Relaxed surfaces of TiGe7Be8P16 (P-4)

Miller indices refer to the conventional cell with roughly a = 7.3 Å, c = 10.4 Å. A slab's termination, or an adsorbate's site, needn't be the most stable one. Unless it was free, the lattice is the bulk crystal's, which may come from another functional.

A (100) slab (16 Be, 14 Ge, 32 P and 2 Ti atoms), relaxed in r2SCAN with the first 32 atoms held:
64
Lattice="7.3459 0 0 0 10.4501 0 0 0 27.7738" pbc="T T F"
P 1.746 3.921 11.03
P 5.388 9.104 11.033
Ti 0 0 11.12
Be 3.673 0.008 11.12
Be 0 5.225 11.12
Ge 3.673 5.226 11.12
P 5.6 3.921 11.21
P 1.958 9.104 11.207
P 3.768 1.31 12.866
P 0.09 6.529 12.866
Ge 1.844 2.625 12.969
Be 5.497 2.631 12.965
Be 1.845 7.819 12.968
Ge 5.497 7.825 12.964
P 7.259 1.346 13.078
P 3.576 6.514 13.06
P 5.405 3.936 14.696
P 1.746 9.14 14.697
Ge 3.673 0 14.793
Ge 0 5.224 14.793
Be 3.673 5.225 14.793
Be 0 10.442 14.793
P 1.941 3.936 14.889
P 5.6 9.14 14.888
P 0.087 1.346 16.507
P 3.77 6.514 16.525
Be 1.848 2.631 16.62
Ge 5.501 2.625 16.616
Ge 1.849 7.825 16.621
Be 5.5 7.819 16.617
P 3.578 1.31 16.72
P 7.256 6.529 16.72
P 1.937 3.811 7.255
P 5.446 3.853 7.282
P 5.614 9.017 7.285
P 1.783 9.058 7.298
Ge 0.087 4.881 7.833
Be 3.646 4.91 7.833
Ge 3.764 10.094 7.845
Be 7.327 10.128 7.863
P 0.105 1.352 9.155
Be 1.829 2.686 9.193
P 3.779 6.523 9.182
Be 5.477 7.865 9.199
Ge 5.508 2.619 9.252
Ge 1.851 7.817 9.257
P 3.559 1.358 9.354
P 7.234 6.574 9.361
P 1.73 3.974 18.361
P 5.38 9.156 18.4
Ti 0.007 0.035 18.546
Be 3.65 0.051 18.531
P 5.613 3.942 18.533
Ge 3.676 5.225 18.479
Be 7.33 5.27 18.516
P 1.958 9.108 18.56
Ge 1.934 2.279 19.891
Be 5.481 2.326 19.883
Be 1.833 7.472 19.908
Ge 5.595 7.452 19.913
P 3.791 1.19 20.43
P 7.307 1.347 20.512
P 0.106 6.373 20.456
P 3.624 6.403 20.485

A (100) slab (16 Be, 14 Ge, 32 P and 2 Ti atoms), relaxed in r2SCAN with the first 32 atoms held:
64
Lattice="7.3459 0 0 0 10.4501 0 0 0 27.7359" pbc="T T F"
P 0.087 1.346 10.992
P 3.77 6.514 11.009
Be 1.848 2.631 11.105
Ge 5.501 2.625 11.101
Ge 1.849 7.825 11.106
Be 5.5 7.819 11.102
P 3.578 1.31 11.204
P 7.256 6.529 11.204
Ti 0 0 12.95
Be 3.673 0.008 12.95
P 1.746 3.921 12.86
Be 0 5.225 12.95
Ge 3.673 5.226 12.95
P 5.388 9.104 12.863
P 5.6 3.921 13.04
P 1.958 9.104 13.037
P 3.768 1.31 14.696
P 0.09 6.529 14.696
Ge 1.844 2.625 14.799
Be 5.497 2.631 14.795
Be 1.845 7.819 14.798
Ge 5.497 7.825 14.794
P 7.259 1.346 14.908
P 3.576 6.514 14.891
P 5.405 3.936 16.526
P 1.746 9.14 16.528
Ge 3.673 0 16.623
Ge 0 5.224 16.623
Be 3.673 5.225 16.623
Be 0 10.442 16.623
P 1.941 3.936 16.72
P 5.6 9.14 16.718
P 7.248 1.193 7.249
P 3.736 1.23 7.299
P 3.575 6.419 7.273
P 0.063 6.464 7.3
Ge 1.749 2.265 7.832
Be 5.539 2.301 7.838
Be 1.866 7.53 7.848
Ge 5.424 7.498 7.836
Be 0.033 0.057 9.182
P 5.407 3.939 9.172
Be 3.698 5.273 9.194
P 1.742 9.16 9.188
P 1.957 3.972 9.347
Ge 0.001 5.222 9.261
Ge 3.678 10.447 9.265
P 5.633 9.196 9.358
P 0.127 1.281 18.382
Ge 5.557 2.578 18.416
P 3.757 6.561 18.402
P 3.585 1.353 18.518
Be 1.832 2.646 18.479
Ge 1.809 7.856 18.493
Be 5.515 7.867 18.509
P 7.231 6.542 18.566
Ge 3.577 4.832 19.911
Be 0.019 4.888 19.877
Be 3.757 10.206 19.885
P 5.576 9.221 20.235
P 1.9 9.242 20.339
P 5.581 3.794 20.413
Ti 7.343 0.149 20.489
P 1.711 3.756 20.456

A (101) slab (16 Be, 14 Ge, 32 P and 2 Ti atoms), relaxed in r2SCAN with the first 32 atoms held:
64
Lattice="7.3459 0 0 0 12.7737 0 0 0 24.5782" pbc="T T F"
P 1.746 1.196 10.369
P 3.768 4.392 10.377
P 1.746 7.584 10.377
P 3.77 10.769 10.354
P 5.6 1.086 10.525
P 5.6 7.48 10.524
P 7.256 10.67 10.522
P 7.259 4.3 10.572
Be 0 2.206 11.196
Ge 3.673 2.212 11.2
Ge 1.844 5.409 11.218
Be 5.497 5.416 11.218
Be 0 8.599 11.2
Ge 3.673 8.6 11.201
Ge 1.849 11.787 11.187
Be 5.5 11.784 11.18
P 0.087 2.328 13.377
P 5.405 5.488 13.385
P 0.09 8.662 13.379
P 5.388 11.822 13.36
P 3.578 2.176 13.53
P 1.941 5.377 13.543
P 3.576 8.537 13.529
P 1.958 11.722 13.502
Ti 0 0.1 14.205
Be 3.673 0.107 14.21
Be 1.848 3.314 14.209
Ge 5.501 3.311 14.202
Ge 0 6.486 14.205
Be 3.673 6.487 14.205
Be 1.845 9.658 14.204
Ge 5.497 9.666 14.205
P 0.012 0.068 7.247
P 5.333 3.191 7.242
P 0.01 6.524 7.316
P 5.396 9.677 7.265
P 1.881 3.148 7.907
P 3.527 6.349 7.889
P 1.902 9.564 7.876
P 3.502 12.718 7.936
Be 1.722 1.06 8.114
Be 3.687 4.24 8.128
Ti 7.195 4.327 8.135
Be 1.743 7.482 8.116
Be 3.695 10.649 8.127
Ge 5.498 1.102 8.168
Ge 5.487 7.551 8.163
Ge 7.266 10.722 8.152
P 3.772 0.057 16.442
P 1.885 3.459 16.44
P 3.695 6.521 16.396
P 1.853 9.674 16.382
P 5.551 3.315 16.537
P 7.329 6.485 16.548
P 5.549 9.667 16.542
P 7.258 0.041 16.697
Ge 1.862 1.229 16.719
Be 5.497 1.234 16.731
Be 0.009 4.379 16.712
Be 5.492 7.538 16.722
Be 0.064 10.667 16.715
Ge 1.883 7.588 17.538
Ge 3.749 4.48 17.637
Ge 3.629 10.695 17.614

A (112) slab (24 Be, 21 Ge, 48 P and 3 Ti atoms), relaxed in r2SCAN with the first 32 atoms held:
96
Lattice="10.3887 0 0 0 14.7353 0 0 0 24.133" pbc="T T F"
P 3.871 11.225 11.034
P 9.093 11.239 11.071
P 3.765 0.103 11.167
P 8.943 0.109 11.213
Be 2.612 1.951 11.182
Be 7.777 1.954 11.179
Ge 2.597 5.623 11.166
Ge 7.792 5.624 11.168
P 4.023 7.464 11.165
P 9.232 7.457 11.151
Ge 2.583 9.301 11.156
Ge 7.806 9.296 11.16
Be 2.597 12.997 11.172
Be 7.792 12.985 11.161
P 3.901 3.694 11.28
P 9.091 3.693 11.259
P 1.298 2.042 12.92
P 6.488 2.063 12.92
Ge 5.198 0.128 13.007
Ge 10.385 0.107 13.028
Be 0 3.792 13.009
Be 5.194 3.792 13.009
P 1.171 5.633 13.008
P 6.351 5.618 13
Be 0.002 7.473 12.985
Be 5.192 7.452 13.006
Ge 0 11.16 13.009
Ti 5.194 11.16 13.009
P 1.43 13.002 13.014
P 6.641 13.048 13.02
P 1.295 9.223 13.099
P 6.518 9.186 13.085
P 9.047 0.167 7.232
P 3.991 0.137 7.326
P 3.888 3.762 7.348
P 9.072 3.792 7.342
P 4.055 7.327 7.337
P 9.236 7.352 7.314
P 4.077 11.081 7.27
P 9.269 11.114 7.342
Be 2.924 1.954 7.879
Be 8.075 2.013 7.867
Be 2.922 5.579 7.869
Be 8.107 5.608 7.864
Ge 2.953 9.154 7.872
Ge 8.142 9.181 7.872
Ge 2.942 12.933 7.927
Ge 8.104 12.989 7.93
Ti 10.343 0.125 9.242
Ge 10.319 3.814 9.236
P 1.281 5.726 9.223
P 6.47 5.725 9.23
Ge 5.202 0.134 9.326
P 1.392 1.985 9.343
P 6.593 1.978 9.349
Ge 5.126 3.8 9.255
Be 10.345 7.437 9.263
Be 5.168 7.458 9.287
P 1.143 9.259 9.3
P 6.347 9.295 9.313
Be 5.182 11.125 9.263
Be 10.387 11.087 9.303
P 1.253 12.84 9.423
P 6.424 12.878 9.454
P 9.132 7.553 14.724
P 9.193 3.753 14.828
Ge 7.83 5.627 14.806
P 3.832 7.581 14.766
P 8.922 11.183 14.846
Ge 7.726 1.939 14.928
Ge 2.543 1.951 14.946
P 4.004 3.799 14.868
Ge 2.565 5.616 14.881
Be 2.57 9.319 14.889
Be 7.839 9.291 14.857
P 3.744 11.155 14.927
Be 2.559 13.025 14.916
Be 7.764 13.027 14.917
P 3.881 0.021 14.956
P 9.074 0.02 14.974
Be 0.322 0.143 16.325
Be 5.528 0.153 16.31
Be 0.277 3.683 16.326
Be 5.537 3.772 16.326
Ge 5.537 7.512 16.261
Ge 0.319 11.316 16.3
Ge 5.58 11.312 16.287
P 1.152 5.636 16.732
P 1.233 9.25 16.663
P 6.498 1.969 16.839
P 6.645 5.612 16.848
P 6.717 9.352 16.839
P 1.313 1.94 16.862
Ti 10.128 7.464 16.856
P 1.441 13.128 16.862
P 6.668 13.143 16.866

A (103) slab (32 Be, 28 Ge, 64 P and 4 Ti atoms), relaxed in r2SCAN with the first 52 atoms held:
128
Lattice="7.3459 0 0 0 24.3899 0 0 0 26.2201" pbc="T T F"
P 0.087 0.186 10.897
P 1.746 6.239 10.876
P 3.576 12.152 10.942
P 0.09 12.335 10.872
P 1.746 18.436 10.869
P 5.6 6.076 10.953
P 5.6 18.264 10.951
P 3.578 24.369 10.955
Be 1.848 0.635 12.106
Ge 5.501 0.635 12.099
Be 0 6.716 12.093
Ge 3.673 6.717 12.094
Be 1.845 12.795 12.081
Ge 5.497 12.801 12.086
Be 0 18.908 12.086
Ge 3.673 18.911 12.093
P 3.77 9.022 12.426
P 5.388 15.094 12.413
P 1.941 2.758 12.544
P 5.405 2.933 12.461
P 7.256 8.853 12.524
P 1.958 14.937 12.488
P 3.768 21.213 12.451
P 7.259 21.037 12.575
Be 5.5 9.498 13.645
Ge 0 3.397 13.666
Be 3.673 3.397 13.667
Ge 1.849 9.497 13.652
Ti 0 15.592 13.667
Be 3.673 15.596 13.674
Ge 1.844 21.684 13.684
Be 5.497 21.69 13.688
P 0.09 5.697 14.02
P 1.746 11.798 14.016
P 0.087 17.939 14.045
P 1.746 23.991 14.024
P 3.576 5.515 14.089
P 5.6 11.626 14.098
P 3.578 17.731 14.102
P 5.6 23.828 14.101
Be 0 0.079 15.241
Ge 3.673 0.079 15.242
Be 1.845 6.157 15.229
Ge 5.497 6.164 15.233
Be 0 12.27 15.234
Ge 3.673 12.274 15.241
Ge 5.501 18.388 15.246
Be 1.848 18.387 15.254
P 3.77 2.384 15.574
P 5.388 8.457 15.561
P 3.768 14.576 15.599
P 5.405 20.685 15.609
Ti 0.153 2.294 7.296
P 0.552 4.686 7.547
P 3.511 6.802 7.514
P 3.58 18.906 7.516
P 5.652 0.715 7.619
P 5.591 12.921 7.581
P 1.804 13.03 7.601
P 0.037 19.057 7.614
Ge 1.03 22.724 7.577
P 1.798 0.625 7.654
Ge 0.99 10.972 7.715
Ge 0.82 16.976 7.725
Be 6.03 10.96 7.829
Be 3.128 16.951 7.816
Be 2.726 4.895 7.946
Be 6.14 23.039 7.94
Be 0.033 0.268 8.849
Ge 5.409 19.3 8.818
Be 1.909 19.355 8.831
Ge 3.717 1.174 8.917
Ge 3.737 13.277 8.862
Be 7.303 13.358 8.864
Ge 5.168 7.245 8.976
Be 2.187 7.377 9.096
P 5.303 21.645 9.24
P 3.713 3.505 9.27
P 7.283 3.561 9.325
P 1.888 9.482 9.327
P 5.418 9.544 9.288
P 7.261 15.524 9.341
P 3.777 15.602 9.296
P 1.939 21.493 9.34
Ti 7.315 22.223 10.413
Be 5.465 3.971 10.505
Be 3.635 10.041 10.502
Ge 1.853 16.12 10.525
Be 5.511 16.149 10.478
Be 3.628 22.222 10.498
Ge 1.847 3.91 10.587
Ge 7.341 10.023 10.565
P 7.3 2.198 15.735
P 1.89 8.308 15.716
P 7.287 14.415 15.829
P 1.921 20.516 15.795
Be 5.468 2.798 16.775
Be 3.734 8.825 16.84
Ge 1.919 2.908 16.886
Be 5.426 14.927 16.876
Be 3.75 21.054 16.87
Ge 7.265 21.126 16.924
Ti 7.236 8.931 16.981
Ge 1.928 15.004 16.953
P 5.557 4.885 17.196
P 1.849 5.239 17.212
P 3.575 10.978 17.238
P 5.598 17.052 17.234
P 3.591 23.17 17.24
P 1.76 17.394 17.271
P 0.08 23.507 17.267
P 0.074 11.375 17.364
Be 7.28 5.859 17.901
Be 1.969 12.103 18.045
Be 7.226 18.13 18.021
Ge 3.79 18.186 18.041
Be 1.963 24.26 18.002
Ge 5.396 24.339 18.033
Ge 5.381 12.142 18.052
Ge 3.807 5.613 18.606
P 4.444 7.887 18.733
P 4.726 1.919 18.842
P 6.638 7.648 18.836
P 2.498 1.719 18.859
P 4.746 14.103 18.911
P 6.685 19.976 18.905
P 4.447 20.149 18.877
P 2.516 13.93 18.957

A (103) slab (32 Be, 28 Ge, 64 P and 4 Ti atoms), relaxed in r2SCAN with the first 52 atoms held:
128
Lattice="7.3459 0 0 0 24.3899 0 0 0 26.2201" pbc="T T F"
P 0.087 0.186 10.897
P 1.746 6.239 10.876
P 3.576 12.152 10.942
P 0.09 12.335 10.872
P 1.746 18.436 10.869
P 5.6 6.076 10.953
P 5.6 18.264 10.951
P 3.578 24.369 10.955
Be 1.848 0.635 12.106
Ge 5.501 0.635 12.099
Be 0 6.716 12.093
Ge 3.673 6.717 12.094
Be 1.845 12.795 12.081
Ge 5.497 12.801 12.086
Be 0 18.908 12.086
Ge 3.673 18.911 12.093
P 3.77 9.022 12.426
P 5.388 15.094 12.413
P 1.941 2.758 12.544
P 5.405 2.933 12.461
P 7.256 8.853 12.524
P 1.958 14.937 12.488
P 3.768 21.213 12.451
P 7.259 21.037 12.575
Be 5.5 9.498 13.645
Ge 0 3.397 13.666
Be 3.673 3.397 13.667
Ge 1.849 9.497 13.652
Ti 0 15.592 13.667
Be 3.673 15.596 13.674
Ge 1.844 21.684 13.684
Be 5.497 21.69 13.688
P 0.09 5.697 14.02
P 1.746 11.798 14.016
P 0.087 17.939 14.045
P 1.746 23.991 14.024
P 3.576 5.515 14.089
P 5.6 11.626 14.098
P 3.578 17.731 14.102
P 5.6 23.828 14.101
Be 0 0.079 15.241
Ge 3.673 0.079 15.242
Be 1.845 6.157 15.229
Ge 5.497 6.164 15.233
Be 0 12.27 15.234
Ge 3.673 12.274 15.241
Ge 5.501 18.388 15.246
Be 1.848 18.387 15.254
P 3.77 2.384 15.574
P 5.388 8.457 15.561
P 3.768 14.576 15.599
P 5.405 20.685 15.609
Ti 0.144 2.291 7.286
P 0.557 4.67 7.539
P 3.514 6.797 7.516
P 3.576 18.904 7.518
P 5.641 0.713 7.621
P 5.594 12.915 7.581
P 1.803 13.026 7.601
P 0.037 19.056 7.613
Ge 1.028 22.727 7.576
P 1.8 0.629 7.657
Ge 0.99 10.967 7.716
Ge 0.82 16.973 7.723
Be 6.027 10.952 7.844
Be 3.128 16.947 7.814
Be 2.735 4.897 7.935
Be 6.139 23.038 7.936
Be 0.031 0.267 8.85
Ge 5.408 19.298 8.817
Be 1.908 19.355 8.833
Ge 3.716 1.179 8.924
Ge 5.258 7.206 8.918
Ge 3.738 13.274 8.86
Be 7.304 13.357 8.865
Be 2.212 7.375 9.096
P 5.301 21.645 9.236
P 3.716 3.506 9.271
P 7.284 3.556 9.32
P 1.896 9.48 9.328
P 5.416 9.526 9.289
P 7.26 15.524 9.341
P 3.778 15.6 9.294
P 1.937 21.496 9.339
Ti 7.312 22.222 10.411
Be 5.469 3.975 10.507
Be 3.643 10.04 10.497
Ge 1.854 16.118 10.523
Be 5.51 16.148 10.478
Be 3.628 22.222 10.497
Ge 1.846 3.913 10.584
Ge 7.338 10.02 10.557
P 7.297 2.198 15.736
P 1.888 8.308 15.719
P 7.286 14.414 15.83
P 1.925 20.516 15.795
Be 5.464 2.788 16.784
Be 3.728 8.834 16.832
Ge 1.917 2.897 16.887
Be 5.426 14.929 16.876
Be 3.753 21.05 16.874
Ge 7.267 21.121 16.924
Ti 7.237 8.937 16.979
Ge 1.926 15.007 16.952
P 5.563 4.878 17.198
P 1.829 5.233 17.209
P 3.574 10.982 17.241
P 5.597 17.054 17.234
P 3.59 23.169 17.24
P 1.759 17.396 17.27
P 0.081 23.505 17.267
P 0.076 11.377 17.364
Be 7.271 5.865 17.915
Be 1.97 12.108 18.048
Be 7.225 18.131 18.023
Be 1.962 24.259 18.004
Ge 5.396 24.334 18.032
Ge 5.383 12.145 18.054
Ge 3.789 18.179 18.052
Ge 3.797 5.643 18.543
P 4.434 7.886 18.734
P 4.728 1.913 18.845
P 6.63 7.656 18.842
P 2.498 1.719 18.864
P 4.746 14.105 18.914
P 6.684 19.977 18.906
P 4.445 20.15 18.878
P 2.517 13.934 18.958

A (102) slab (24 Be, 21 Ge, 48 P and 3 Ti atoms), relaxed in r2SCAN with the first 32 atoms held:
96
Lattice="7.3459 0 0 0 18.0293 0 0 0 26.5956" pbc="T T F"
P 1.746 2.417 11.64
P 5.388 11.405 11.608
Ge 1.844 0.086 11.708
Be 5.497 0.092 11.712
P 5.6 2.27 11.745
Be 1.845 9.083 11.683
Ge 5.497 9.09 11.686
P 1.958 11.263 11.709
P 3.77 5.428 12.681
P 0.087 14.49 12.718
Be 0 3.099 12.755
Ge 3.673 3.1 12.756
P 7.256 5.278 12.806
Ti 0 12.114 12.755
Be 3.673 12.119 12.762
P 3.578 14.296 12.811
Ge 1.849 6.11 13.805
Be 5.5 6.109 13.798
P 1.746 8.439 13.762
Be 1.848 15.143 13.83
Ge 5.501 15.142 13.823
P 5.405 17.468 13.778
P 5.6 8.284 13.872
P 1.941 17.31 13.89
P 0.09 2.433 14.83
P 3.768 11.45 14.835
Ge 0 0.106 14.884
Be 3.673 0.106 14.884
P 3.576 2.265 14.93
Be 0 9.116 14.878
Ge 3.673 9.121 14.884
P 7.259 11.299 14.988
P 1.952 8.248 7.01
P 5.516 8.153 7.017
P 1.892 17.296 7.255
Be 0.023 8.96 7.519
P 5.305 17.316 7.501
Ge 1.016 6.341 7.652
Be 6.063 6.356 7.768
Ge 6.29 15.376 7.862
Be 1.258 15.479 7.913
P 3.782 11.296 8.195
Ti 0.047 0.133 8.335
P 0.052 2.517 8.294
Ge 3.781 8.971 8.318
Be 3.502 0.023 8.456
P 3.491 2.108 8.897
P 7.278 10.466 8.983
Ge 5.542 3.023 9.515
Be 1.723 3.158 9.492
P 5.388 5.389 9.517
Ge 1.918 11.791 9.466
Be 5.461 11.792 9.497
P 1.708 14.203 9.526
P 1.942 5.338 9.567
P 5.598 14.071 9.629
P 0.098 8.68 10.53
Ge 0.005 6.096 10.59
Be 3.667 6.121 10.612
P 3.592 8.26 10.596
Ge 3.672 14.99 10.568
Be 7.331 15.046 10.638
P 7.277 17.296 10.648
P 3.77 17.394 10.577
P 5.472 5.448 15.824
P 1.725 14.47 15.825
Be 1.849 3.142 15.924
Ge 5.5 3.138 15.879
Ge 1.843 12.149 15.896
P 1.97 5.308 16.016
Be 5.493 12.166 15.973
P 5.566 14.337 16.062
Be 3.775 6.149 16.978
P 7.198 8.492 17.017
Be 0.047 15.161 16.993
Ge 3.567 15.15 17.049
P 3.588 17.472 16.981
P 3.63 8.339 17.09
P 7.319 17.347 17.082
Ti 7.336 6.135 17.158
Be 5.445 0.135 17.572
Be 1.75 9.177 17.563
P 1.692 2.485 18.033
P 5.542 2.193 18.083
P 1.891 11.232 18.119
P 5.354 11.568 18.103
Ge 1.798 0.044 18.515
Ge 5.43 9.127 18.547
Ge 0.029 12.495 18.641
Ge 3.682 3.42 18.655
Be 7.195 3.376 18.652
Be 3.515 12.462 18.69
P 4.353 5.485 19.149
P 0.722 14.563 19.133
P 2.951 14.415 19.217
P 6.559 5.265 19.256
